Relaxed structures from a DFT study of O on C's site next to interstitial H in SiC (P63mc)

They can include metastable forms and reference structures, such as a clean host or a free molecule. Learned potentials proposed many of the starting structures, and made any amorphous part.

A periodic cell (C79HOSi80, charge +3), relaxed in HSE06:
161
Lattice="-6.1457 10.6446 0 7.6821 -2.6612 -10.0564 -12.2914 -5.3223 0" pbc="T T T"
Si 0.004 0.001 -10.053
Si -4.611 2.664 -10.053
Si -1.534 2.661 -10.05
Si 1.537 2.658 -10.053
Si -3.074 5.323 -10.052
Si -0.002 5.321 -10.053
C -3.067 -5.306 -8.174
C 1.54 -2.659 -8.172
C 4.612 -2.658 -8.171
C -4.612 -2.648 -8.165
C -1.513 -2.644 -8.191
C -9.22 0.002 -8.171
C -6.15 0.009 -8.173
C -3.076 0.002 -8.17
C 0.002 0.003 -8.168
C 3.073 0 -8.168
C -10.753 2.663 -8.171
C -7.684 2.669 -8.171
C -4.609 2.664 -8.171
C -1.536 2.663 -8.169
C 1.54 2.662 -8.167
C -6.144 5.323 -8.172
C -3.071 5.325 -8.171
C 0 5.325 -8.17
C -6.141 -5.317 -8.145
C -7.678 -2.658 -8.149
Si -6.147 -3.542 -7.689
Si -3.037 -3.51 -7.664
Si -4.596 -6.22 -7.561
Si 0.014 -3.552 -7.555
Si -7.684 -0.868 -7.552
Si -4.616 -0.859 -7.555
Si -1.533 -0.874 -7.553
Si 4.597 -0.892 -7.551
Si 1.533 -0.889 -7.543
Si -9.216 1.775 -7.547
Si -6.146 1.786 -7.545
Si -3.073 1.781 -7.543
Si -0.001 1.776 -7.543
Si 3.061 1.767 -7.55
Si -7.674 4.438 -7.548
Si -4.604 4.437 -7.542
Si -1.537 4.436 -7.541
Si 1.533 4.437 -7.544
Si -3.072 7.096 -7.545
Si -0.002 7.094 -7.544
H -3.833 -4.338 -6.114
C -7.677 -6.187 -5.655
C -9.2 -3.557 -5.655
C -3.173 -3.561 -5.678
C -10.757 -0.89 -5.651
C -7.672 -0.893 -5.656
C -4.639 -0.884 -5.658
C -1.558 -0.914 -5.658
C 1.534 -0.89 -5.651
C -12.295 1.775 -5.651
C -9.216 1.776 -5.653
C -6.145 1.778 -5.653
C -3.076 1.766 -5.652
C -0.002 1.763 -5.652
C -4.605 4.434 -5.652
C -1.538 4.432 -5.651
C -6.154 7.083 -5.661
C -3.076 7.101 -5.653
O -6.124 -3.52 -5.631
C -7.671 4.432 -5.648
C -10.743 4.456 -5.644
Si -6.149 -5.444 -4.976
Si -1.489 -2.663 -5.025
Si -7.79 -2.597 -4.987
Si -4.6 -2.568 -4.972
Si -9.236 0.004 -5.024
Si -6.156 0.026 -5.015
Si -3.07 0.007 -5.021
Si -0.003 -0.008 -5.026
Si 3.059 -0.007 -5.016
Si -10.76 2.631 -5.02
Si -7.675 2.648 -5.02
Si -4.605 2.663 -5.024
Si -1.538 2.66 -5.027
Si 1.521 2.663 -5.025
Si -6.127 5.314 -5.018
Si -3.07 5.321 -5.027
Si -0.006 5.316 -5.028
Si -4.608 7.983 -5.025
Si -1.54 7.97 -5.023
Si -9.167 5.206 -4.924
C -7.67 -2.67 -3.154
C -7.703 7.965 -3.16
C -9.223 -5.325 -3.142
C -10.757 -2.666 -3.145
C -4.635 -2.668 -3.147
C -12.294 -0.001 -3.143
C -9.218 -0.001 -3.143
C -6.148 0.002 -3.141
C -3.078 -0.004 -3.143
C -0.008 -0.007 -3.144
C -13.831 2.664 -3.144
C -10.756 2.661 -3.141
C -7.682 2.661 -3.14
C -4.609 2.66 -3.141
C -1.539 2.658 -3.142
C -12.293 5.338 -3.149
C -9.216 5.315 -3.102
C -6.144 5.319 -3.138
C -3.074 5.321 -3.142
C -4.616 7.978 -3.143
Si -10.764 -4.441 -2.513
Si -7.7 -4.443 -2.505
Si -12.297 -1.776 -2.52
Si -9.233 -1.771 -2.514
Si -6.156 -1.756 -2.497
Si -3.07 -1.767 -2.509
Si -13.832 0.884 -2.519
Si -10.76 0.882 -2.515
Si -7.682 0.89 -2.51
Si -4.609 0.893 -2.508
Si -1.538 0.888 -2.512
Si -15.372 3.543 -2.51
Si -12.296 3.532 -2.506
Si -9.215 3.525 -2.487
Si -6.141 3.545 -2.507
Si -3.073 3.547 -2.515
Si -10.754 6.204 -2.493
Si -7.666 6.202 -2.492
Si -4.606 6.205 -2.51
Si -6.148 8.867 -2.516
C -10.757 -4.437 -0.624
C -12.291 -1.773 -0.623
C -9.213 -1.776 -0.629
C -6.147 -1.774 -0.621
C -13.831 0.893 -0.624
C -10.754 0.889 -0.621
C -7.676 0.891 -0.626
C -4.608 0.887 -0.621
C -1.538 0.887 -0.617
C -9.218 3.545 -0.611
C -6.144 3.548 -0.618
C -3.072 3.549 -0.618
C -15.368 3.55 -0.623
C -12.292 3.554 -0.624
C -13.828 6.21 -0.626
C -10.756 6.211 -0.621
C -7.679 6.209 -0.615
C -4.608 6.209 -0.614
C -9.222 8.867 -0.628
C -6.152 8.867 -0.627
Si -10.752 -2.666 -0.019
Si -7.68 -2.663 -0.001
Si -12.296 0.006 -0.037
Si -9.206 0.005 -0.026
Si -6.143 0.003 0
Si -3.076 -0.001 -0.002
Si -0.001 -0.004 -0.006
Si -13.833 2.669 -0.007
Si -10.756 2.665 0
Si -4.612 2.66 -0.003
Si -1.537 2.661 -0.02
Si -15.367 5.322 -0.002
Si -3.074 5.324 -0.019
Si -4.613 7.985 -0.003

A periodic cell (C79HOSi80, charge +1), relaxed in HSE06:
161
Lattice="-6.1457 10.6446 0 7.6821 -2.6612 -10.0564 -12.2914 -5.3223 0" pbc="T T T"
Si -6.145 0 -10.054
Si -3.068 0.002 -10.055
Si -7.687 2.661 -10.053
Si -4.613 2.663 -10.052
Si 0.013 -0.002 -10.042
Si -1.533 2.663 -10.047
Si 1.521 7.981 -10.046
C -6.142 -5.317 -8.174
C -3.077 -5.319 -8.179
C -7.685 -2.657 -8.174
C -4.613 -2.66 -8.173
C -1.538 -2.659 -8.175
C 1.531 -2.664 -8.173
C 4.593 -2.668 -8.179
C -9.226 0.008 -8.166
C -6.154 0 -8.17
C -3.077 -0.006 -8.171
C 0.006 -0.006 -8.162
C 3.076 -0.005 -8.174
C -1.545 2.646 -8.168
C -7.704 2.661 -8.162
C -4.621 2.659 -8.168
C 1.536 2.652 -8.174
C -6.151 5.323 -8.173
C -3.081 5.316 -8.172
C -0.012 5.278 -8.206
C -10.805 2.647 -8.115
Si 4.614 -0.886 -7.56
Si -1.561 4.405 -7.554
Si 1.537 4.422 -7.565
Si -0.066 7.025 -7.644
Si -4.608 -6.192 -7.533
Si -6.15 -3.54 -7.544
Si -3.073 -3.539 -7.544
Si -0.006 -3.548 -7.543
Si -7.69 -0.883 -7.541
Si -4.616 -0.887 -7.542
Si -1.537 -0.887 -7.541
Si 1.539 -0.892 -7.54
Si -9.244 1.779 -7.526
Si -6.161 1.774 -7.541
Si -3.086 1.763 -7.543
Si -0.003 1.766 -7.542
Si 3.075 1.77 -7.548
Si -7.688 4.441 -7.544
Si -4.621 4.431 -7.543
Si -3.093 7.087 -7.545
O -0.402 6.714 -5.948
C -7.654 -6.228 -5.672
C -9.217 -3.549 -5.655
C -6.155 -3.531 -5.652
C -3.056 -3.501 -5.652
C -10.779 -0.872 -5.672
C -4.624 -0.883 -5.651
C -1.532 -0.873 -5.651
C -3.097 1.755 -5.653
C -0.004 1.771 -5.651
C -4.619 4.431 -5.653
C -1.585 4.368 -5.658
C -10.691 4.556 -5.653
C -6.145 7.101 -5.651
C -7.708 -0.869 -5.65
C 1.544 -0.89 -5.649
C -9.283 1.805 -5.626
C -6.17 1.778 -5.649
C -7.679 4.451 -5.65
C -3.078 7.09 -5.649
Si -0.067 5.206 -5.076
Si -6.132 -5.297 -5.028
Si -7.689 -2.648 -5.028
Si -4.612 -2.65 -5.029
Si -1.523 -2.637 -5.027
Si -9.244 0.016 -5.018
Si -6.159 0.004 -5.027
Si -3.083 -0.008 -5.029
Si 0.006 0.001 -5.029
Si 3.078 -0.006 -5.031
Si -1.562 2.616 -5.027
Si -7.686 2.682 -5.015
Si -4.622 2.657 -5.029
Si 1.531 2.653 -5.033
Si -6.141 5.329 -5.027
Si -3.091 5.307 -5.027
Si -9.172 5.395 -5.022
Si -4.613 7.984 -5.025
Si -1.56 7.985 -5.032
H -12.088 2.847 -4.865
Si -10.603 2.895 -4.865
C -12.29 0.042 -3.205
C -13.804 2.646 -3.159
C -9.211 -5.324 -3.145
C -10.752 -2.657 -3.149
C -7.682 -2.659 -3.144
C -4.609 -2.659 -3.144
C -9.219 0.005 -3.143
C -6.148 0.001 -3.143
C -3.072 0 -3.143
C 0.005 0.003 -3.142
C -7.668 2.67 -3.133
C -4.605 2.659 -3.145
C -1.535 2.659 -3.145
C -12.284 5.322 -3.145
C -9.2 5.339 -3.134
C -6.138 5.325 -3.142
C -3.073 5.318 -3.145
C -7.672 7.992 -3.14
C -4.603 7.984 -3.141
C -10.679 2.704 -3.035
Si -10.755 -4.436 -2.511
Si -7.678 -4.434 -2.512
Si -12.289 -1.767 -2.535
Si -9.215 -1.772 -2.514
Si -6.145 -1.773 -2.514
Si -3.071 -1.774 -2.518
Si -13.833 0.883 -2.518
Si -10.737 0.903 -2.515
Si -7.677 0.892 -2.51
Si -4.609 0.886 -2.517
Si -1.533 0.884 -2.512
Si -15.359 3.547 -2.519
Si -3.072 3.544 -2.514
Si -12.272 3.557 -2.496
Si -9.161 3.58 -2.451
Si -6.131 3.551 -2.511
Si -10.746 6.214 -2.51
Si -7.668 6.219 -2.513
Si -4.606 6.211 -2.511
Si -6.138 8.877 -2.511
C -10.765 -4.437 -0.611
C -12.29 -1.762 -0.642
C -9.218 -1.772 -0.626
C -6.146 -1.775 -0.623
C -13.825 0.888 -0.63
C -10.758 0.887 -0.628
C -7.682 0.89 -0.621
C -4.612 0.886 -0.625
C -1.539 0.888 -0.619
C -15.359 3.548 -0.627
C -6.138 3.546 -0.621
C -3.071 3.549 -0.624
C -12.293 3.551 -0.614
C -9.197 3.557 -0.583
C -13.831 6.209 -0.62
C -10.754 6.206 -0.619
C -7.677 6.2 -0.628
C -4.607 6.212 -0.62
C -9.219 8.866 -0.627
C -6.145 8.872 -0.617
Si -13.825 -2.655 -0.008
Si -10.755 -2.654 -0.007
Si -7.684 -2.66 -0.002
Si -12.291 0.004 -0.002
Si -9.219 0.001 -0.003
Si -6.149 -0.002 -0.003
Si -3.081 -0.002 -0.019
Si -16.898 2.664 -0.001
Si -4.606 2.66 -0.003
Si -6.141 5.318 -0.003
Si -3.071 5.324 -0.003
Si -10.759 7.981 -0.004
Si -7.683 7.966 -0.03

A periodic cell (C79HOSi80, charge -1), relaxed in HSE06:
161
Lattice="-6.1457 10.6446 0 7.6821 -2.6612 -10.0564 -12.2914 -5.3223 0" pbc="T T T"
Si -4.608 -7.98 -10.054
Si 0 -5.326 -10.054
Si -1.53 -2.665 -10.055
Si 1.54 -2.66 -10.052
Si 4.617 -2.654 -10.053
Si -9.216 -0.004 -10.053
Si -3.089 -0.031 -10.05
Si -0.008 -0.006 -10.052
Si 3.074 0.003 -10.055
Si -4.609 2.651 -10.052
Si -1.541 2.65 -10.051
Si 1.542 2.658 -10.054
Si -3.071 5.321 -10.052
Si 0.001 5.32 -10.054
Si -7.659 -2.672 -10.034
Si -6.133 -0.015 -10.042
O -4.089 -2.859 -8.722
C -3.037 -5.383 -8.214
C -6.157 -5.252 -8.195
C -7.678 -2.655 -8.162
C -1.531 -2.693 -8.165
C 1.541 -2.663 -8.168
C 4.612 -2.645 -8.171
C -3.158 -0.102 -8.154
C -9.239 0.007 -8.171
C -6.185 0.018 -8.168
C -0.025 -0.014 -8.168
C 3.062 0.005 -8.172
C -4.615 2.648 -8.168
C -1.56 2.63 -8.168
C -10.766 2.679 -8.172
C -7.683 2.651 -8.174
C 1.527 2.656 -8.171
C -6.136 5.313 -8.169
C -3.073 5.322 -8.169
C -0.013 5.317 -8.172
Si -4.623 -6.153 -7.559
Si -3.113 -3.637 -7.576
Si 4.624 -0.849 -7.557
Si -9.232 1.786 -7.55
Si -7.673 4.418 -7.552
Si 1.525 4.433 -7.55
Si -0.003 7.104 -7.552
Si -0.001 -3.552 -7.542
Si -7.702 -0.889 -7.547
Si -1.574 -0.927 -7.539
Si 1.527 -0.887 -7.544
Si -3.108 1.71 -7.546
Si -6.157 1.768 -7.54
Si -0.011 1.76 -7.548
Si 3.087 1.78 -7.547
Si -4.606 4.427 -7.542
Si -1.548 4.419 -7.547
Si -3.067 7.103 -7.543
Si -6.032 -3.415 -7.416
Si -4.788 -1.001 -7.426
H -4.602 -4.084 -7.053
C -7.681 -6.203 -5.658
C -9.223 -3.545 -5.655
C -3.059 -3.5 -5.65
C -10.758 -0.885 -5.661
C -7.685 -0.88 -5.652
C 1.534 -0.884 -5.652
C -12.292 1.782 -5.661
C -9.226 1.787 -5.659
C -3.084 1.77 -5.657
C -0.005 1.775 -5.658
C -7.688 4.447 -5.655
C -1.54 4.435 -5.658
C -10.762 4.465 -5.664
C -3.071 7.099 -5.652
C -1.544 -0.878 -5.644
C -4.624 -0.844 -5.556
C -6.16 1.785 -5.646
C -4.611 4.436 -5.649
C -6.141 7.1 -5.646
C -6.187 -3.53 -5.546
Si -10.758 2.689 -5.055
Si -6.155 -5.307 -5.014
Si -7.703 -2.648 -5
Si -4.621 -2.64 -4.996
Si -1.529 -2.646 -5.02
Si -9.216 0.007 -5.049
Si -6.161 0.019 -4.999
Si -3.077 0.011 -5.006
Si -0.005 0.002 -5.034
Si 3.076 0.004 -5.037
Si -7.692 2.674 -5.03
Si -4.616 2.659 -5.031
Si -1.548 2.656 -5.049
Si 1.537 2.659 -5.048
Si -6.148 5.327 -5.029
Si -3.072 5.325 -5.033
Si -0.001 5.327 -5.048
Si -9.224 5.353 -5.041
Si -4.607 7.986 -5.03
Si -1.534 7.991 -5.037
C -10.745 -2.671 -3.169
C -12.282 -0.003 -3.164
C -9.205 -0.001 -3.173
C -10.755 2.681 -3.176
C -1.548 2.653 -3.171
C -9.211 -5.328 -3.149
C -7.693 -2.653 -3.12
C -4.604 -2.658 -3.11
C -6.155 0.007 -3.119
C -3.066 0.004 -3.123
C 0.002 -0.001 -3.148
C -13.823 2.657 -3.146
C -7.688 2.666 -3.141
C -4.612 2.661 -3.144
C -12.291 5.317 -3.126
C -9.218 5.332 -3.145
C -6.144 5.323 -3.14
C -3.068 5.323 -3.145
C -7.675 7.988 -3.131
C -4.605 7.983 -3.142
Si -12.29 -1.804 -2.572
Si -10.724 0.908 -2.583
Si -10.749 -4.444 -2.526
Si -7.681 -4.435 -2.509
Si -9.223 -1.768 -2.516
Si -6.147 -1.771 -2.5
Si -3.068 -1.771 -2.499
Si -13.818 0.883 -2.521
Si -7.685 0.891 -2.507
Si -4.608 0.888 -2.506
Si -1.532 0.889 -2.51
Si -15.358 3.543 -2.513
Si -12.288 3.546 -2.511
Si -6.148 3.548 -2.512
Si -3.073 3.547 -2.52
Si -9.224 3.555 -2.516
Si -10.755 6.211 -2.503
Si -7.681 6.213 -2.511
Si -4.604 6.209 -2.509
Si -6.141 8.872 -2.509
C -12.281 -1.828 -0.712
C -10.694 0.909 -0.736
C -10.744 -4.457 -0.64
C -9.216 -1.776 -0.63
C -6.144 -1.775 -0.612
C -13.779 0.86 -0.608
C -7.676 0.884 -0.62
C -4.605 0.889 -0.617
C -1.53 0.894 -0.622
C -15.353 3.53 -0.623
C -12.29 3.537 -0.62
C -9.231 3.54 -0.616
C -6.15 3.545 -0.621
C -3.073 3.55 -0.634
C -13.825 6.203 -0.618
C -10.754 6.204 -0.613
C -7.682 6.204 -0.618
C -4.593 6.204 -0.618
C -9.215 8.873 -0.611
C -6.143 8.87 -0.619
Si -12.18 -0.051 -0.23
Si -10.744 -2.684 -0.027
Si -13.826 -2.646 -0.005
Si -15.358 5.308 -0.001

A periodic cell (C79HOSi80, charge +3), relaxed in DD-r2SCAN (15.1% exact exchange):
161
Lattice="-6.1389 10.6329 0 7.6736 -2.6582 -10.0476 -12.2778 -5.3164 0" pbc="T T T"
Si 0.005 0.001 -10.044
Si -4.605 2.661 -10.045
Si -1.532 2.658 -10.042
Si 1.536 2.656 -10.044
Si -3.07 5.318 -10.044
Si -0.001 5.315 -10.045
C -3.064 -5.3 -8.167
C 1.538 -2.656 -8.165
C 4.607 -2.654 -8.164
C -4.607 -2.645 -8.159
C -1.514 -2.643 -8.184
C -9.209 0.002 -8.164
C -6.142 0.009 -8.167
C -3.073 0.002 -8.163
C 0.002 0.002 -8.162
C 3.07 0.001 -8.161
C -10.741 2.661 -8.164
C -7.675 2.666 -8.164
C -4.603 2.662 -8.165
C -1.534 2.66 -8.163
C 1.539 2.659 -8.16
C -6.137 5.317 -8.166
C -3.068 5.319 -8.165
C 0 5.319 -8.164
C -6.134 -5.31 -8.139
C -7.668 -2.655 -8.143
Si -6.139 -3.537 -7.686
Si -3.036 -3.508 -7.653
Si -4.59 -6.213 -7.555
Si 0.013 -3.548 -7.548
Si -7.675 -0.868 -7.546
Si -4.611 -0.859 -7.549
Si -1.532 -0.874 -7.546
Si 1.532 -0.888 -7.536
Si 4.592 -0.891 -7.545
Si -9.205 1.773 -7.541
Si -6.139 1.784 -7.539
Si -3.069 1.779 -7.537
Si -0.001 1.773 -7.537
Si 3.059 1.766 -7.543
Si -7.666 4.433 -7.543
Si -4.599 4.432 -7.536
Si -1.535 4.432 -7.535
Si 1.532 4.432 -7.537
Si -3.069 7.089 -7.538
Si -0.002 7.087 -7.538
H -3.837 -4.334 -6.073
C -7.667 -6.179 -5.65
C -9.188 -3.552 -5.651
C -3.168 -3.549 -5.678
C -7.663 -0.893 -5.651
C -4.633 -0.882 -5.653
C -1.555 -0.912 -5.653
C -6.147 7.076 -5.656
O -6.115 -3.515 -5.624
C -10.745 -0.889 -5.647
C 1.534 -0.888 -5.646
C -12.281 1.773 -5.647
C -9.205 1.774 -5.648
C -6.138 1.776 -5.648
C -3.072 1.765 -5.648
C -0.001 1.762 -5.648
C -7.662 4.427 -5.643
C -4.6 4.43 -5.647
C -1.536 4.428 -5.647
C -10.732 4.451 -5.64
C -3.072 7.094 -5.648
Si -6.143 -5.438 -4.971
Si -1.485 -2.658 -5.016
Si -7.78 -2.594 -4.983
Si -4.594 -2.561 -4.968
Si -9.225 0.004 -5.02
Si -6.149 0.026 -5.011
Si -3.065 0.008 -5.017
Si -0.002 -0.007 -5.021
Si 3.057 -0.006 -5.012
Si -10.747 2.627 -5.015
Si -7.666 2.645 -5.016
Si -4.599 2.661 -5.02
Si -1.535 2.657 -5.023
Si 1.52 2.661 -5.021
Si -6.12 5.309 -5.014
Si -3.066 5.315 -5.023
Si -0.006 5.31 -5.024
Si -4.601 7.975 -5.021
Si -1.538 7.961 -5.019
Si -9.155 5.196 -4.921
C -7.661 -2.666 -3.153
C -7.692 7.958 -3.156
C -9.212 -5.319 -3.14
C -10.744 -2.663 -3.143
C -4.629 -2.665 -3.146
C -12.28 -0.001 -3.141
C -9.208 -0.001 -3.141
C -6.14 0.003 -3.139
C -3.074 -0.003 -3.141
C -0.007 -0.006 -3.142
C -13.815 2.661 -3.142
C -10.743 2.658 -3.139
C -7.673 2.658 -3.138
C -4.604 2.657 -3.139
C -1.537 2.655 -3.14
C -12.278 5.332 -3.147
C -9.205 5.31 -3.103
C -6.137 5.314 -3.136
C -3.07 5.316 -3.14
C -4.61 7.97 -3.141
Si -10.751 -4.435 -2.511
Si -7.691 -4.437 -2.503
Si -12.282 -1.774 -2.518
Si -9.223 -1.768 -2.512
Si -6.148 -1.754 -2.496
Si -3.066 -1.764 -2.507
Si -13.816 0.884 -2.517
Si -10.748 0.881 -2.513
Si -7.673 0.889 -2.508
Si -4.603 0.892 -2.506
Si -1.535 0.887 -2.511
Si -15.354 3.54 -2.508
Si -12.281 3.527 -2.504
Si -9.205 3.521 -2.485
Si -6.134 3.541 -2.505
Si -3.069 3.544 -2.514
Si -10.742 6.198 -2.493
Si -7.656 6.196 -2.491
Si -4.6 6.199 -2.508
Si -6.139 8.858 -2.512
C -10.745 -4.432 -0.624
C -12.277 -1.771 -0.623
C -9.203 -1.774 -0.629
C -6.14 -1.772 -0.622
C -13.815 0.892 -0.624
C -10.742 0.888 -0.622
C -7.668 0.89 -0.625
C -4.603 0.887 -0.621
C -1.535 0.887 -0.617
C -15.351 3.546 -0.622
C -12.278 3.55 -0.624
C -9.207 3.542 -0.611
C -6.137 3.544 -0.618
C -3.068 3.545 -0.618
C -13.812 6.203 -0.626
C -10.743 6.204 -0.622
C -7.67 6.202 -0.615
C -4.603 6.202 -0.615
C -9.211 8.858 -0.627
C -6.144 8.858 -0.626
Si -10.74 -2.662 -0.019
Si -7.671 -2.66 -0.001
Si -12.282 0.007 -0.038
Si -9.197 0.005 -0.025
Si -6.136 0.003 -0.001
Si -3.073 0 -0.002
Si -0.001 -0.003 -0.006
Si -13.818 2.666 -0.007
Si -10.744 2.662 0
Si -4.607 2.657 -0.003
Si -1.535 2.658 -0.021
Si -15.349 5.317 -0.003
Si -3.071 5.318 -0.021
Si -4.607 7.976 -0.003

A periodic cell (C79HOSi80, charge +1), relaxed in DD-r2SCAN (15.1% exact exchange):
161
Lattice="-6.1389 10.6329 0 7.6736 -2.6582 -10.0476 -12.2778 -5.3164 0" pbc="T T T"
Si -6.138 -0.001 -10.045
Si -3.064 0.001 -10.045
Si 0.013 -0.003 -10.033
Si -7.678 2.657 -10.043
Si -4.607 2.659 -10.042
Si -1.531 2.658 -10.038
Si 1.52 7.971 -10.037
C -6.135 -5.313 -8.167
C -3.073 -5.315 -8.171
C -7.676 -2.655 -8.166
C -4.607 -2.658 -8.166
C -1.536 -2.658 -8.168
C 1.531 -2.662 -8.165
C 4.59 -2.668 -8.171
C -9.215 0.006 -8.159
C -6.146 -0.001 -8.162
C -3.073 -0.008 -8.164
C 0.007 -0.008 -8.155
C 3.074 -0.007 -8.166
C -1.542 2.642 -8.161
C 1.535 2.647 -8.167
C -7.695 2.656 -8.154
C -4.615 2.654 -8.16
C -6.144 5.316 -8.165
C -3.076 5.309 -8.164
C -0.012 5.27 -8.2
C -10.793 2.642 -8.108
Si 4.611 -0.887 -7.553
Si 1.535 4.416 -7.558
Si -0.065 7.013 -7.637
Si -4.603 -6.187 -7.526
Si -6.142 -3.538 -7.537
Si -3.069 -3.537 -7.537
Si -0.005 -3.545 -7.536
Si -7.681 -0.884 -7.534
Si -4.61 -0.887 -7.535
Si -1.535 -0.888 -7.534
Si 1.538 -0.892 -7.533
Si -9.234 1.776 -7.519
Si -6.154 1.771 -7.534
Si -3.082 1.759 -7.536
Si -0.002 1.762 -7.535
Si 3.072 1.766 -7.541
Si -7.679 4.435 -7.536
Si -4.615 4.425 -7.535
Si -1.559 4.398 -7.547
Si -3.087 7.078 -7.537
O -0.397 6.7 -5.948
C -7.645 -6.222 -5.666
C -9.207 -3.547 -5.65
C -10.767 -0.873 -5.667
C -1.582 4.361 -5.653
C -6.147 -3.527 -5.647
C -3.053 -3.5 -5.647
C -7.7 -0.869 -5.644
C -4.618 -0.883 -5.646
C -1.53 -0.875 -5.645
C 1.543 -0.891 -5.644
C -9.273 1.802 -5.621
C -6.163 1.775 -5.643
C -3.092 1.752 -5.648
C -0.003 1.767 -5.646
C -7.67 4.445 -5.644
C -4.613 4.426 -5.647
C -10.681 4.547 -5.646
C -6.136 7.092 -5.646
C -3.07 7.082 -5.643
Si -0.066 5.198 -5.073
Si -6.124 -5.29 -5.023
Si -7.68 -2.646 -5.023
Si -4.606 -2.648 -5.024
Si -1.521 -2.636 -5.022
Si -9.234 0.015 -5.013
Si -6.152 0.003 -5.022
Si -3.078 -0.009 -5.024
Si 0.006 -0.001 -5.024
Si 3.075 -0.007 -5.026
Si -1.56 2.612 -5.023
Si 1.53 2.648 -5.028
Si -7.677 2.678 -5.01
Si -4.616 2.654 -5.024
Si -6.133 5.321 -5.022
Si -3.085 5.3 -5.022
Si -9.162 5.387 -5.017
Si -4.606 7.974 -5.02
Si -1.552 7.977 -5.025
H -12.074 2.835 -4.865
Si -10.594 2.889 -4.861
C -12.276 0.041 -3.204
C -13.788 2.642 -3.155
C -9.201 -5.319 -3.142
C -10.74 -2.655 -3.146
C -7.673 -2.657 -3.141
C -4.603 -2.657 -3.141
C -9.208 0.004 -3.14
C -6.141 0 -3.14
C -3.068 -0.001 -3.14
C 0.005 0.001 -3.14
C -7.659 2.666 -3.13
C -4.599 2.655 -3.141
C -1.533 2.654 -3.142
C -12.27 5.315 -3.141
C -9.189 5.332 -3.131
C -6.13 5.318 -3.139
C -3.068 5.311 -3.142
C -7.663 7.982 -3.138
C -4.597 7.974 -3.138
C -10.668 2.7 -3.034
Si -10.743 -4.432 -2.509
Si -7.669 -4.429 -2.509
Si -12.275 -1.767 -2.532
Si -9.204 -1.771 -2.511
Si -6.137 -1.772 -2.511
Si -3.067 -1.773 -2.515
Si -13.817 0.882 -2.516
Si -10.725 0.901 -2.513
Si -7.668 0.89 -2.507
Si -4.603 0.883 -2.514
Si -1.531 0.882 -2.51
Si -15.341 3.543 -2.516
Si -6.123 3.546 -2.508
Si -3.067 3.539 -2.512
Si -12.258 3.553 -2.491
Si -10.733 6.207 -2.507
Si -7.659 6.211 -2.51
Si -4.6 6.202 -2.509
Si -6.131 8.866 -2.509
Si -9.152 3.574 -2.449
C -10.752 -4.433 -0.61
C -12.276 -1.762 -0.641
C -9.207 -1.772 -0.625
C -6.139 -1.775 -0.622
C -13.809 0.886 -0.63
C -10.745 0.885 -0.627
C -7.673 0.887 -0.62
C -4.606 0.884 -0.624
C -1.537 0.885 -0.618
C -15.342 3.543 -0.626
C -12.278 3.546 -0.612
C -6.13 3.541 -0.62
C -3.067 3.544 -0.623
C -9.186 3.551 -0.583
C -13.816 6.201 -0.619
C -10.741 6.198 -0.617
C -7.668 6.192 -0.627
C -4.601 6.204 -0.619
C -9.208 8.855 -0.627
C -6.138 8.861 -0.617
Si -13.809 -2.653 -0.008
Si -10.743 -2.653 -0.006
Si -7.675 -2.658 -0.001
Si -12.277 0.003 -0.002
Si -9.208 0 -0.002
Si -6.141 -0.003 -0.002
Si -3.077 -0.003 -0.018
Si -16.879 2.66 -0.001
Si -4.6 2.655 -0.002
Si -6.134 5.31 -0.003
Si -3.067 5.317 -0.003
Si -10.746 7.971 -0.004
Si -7.674 7.956 -0.03
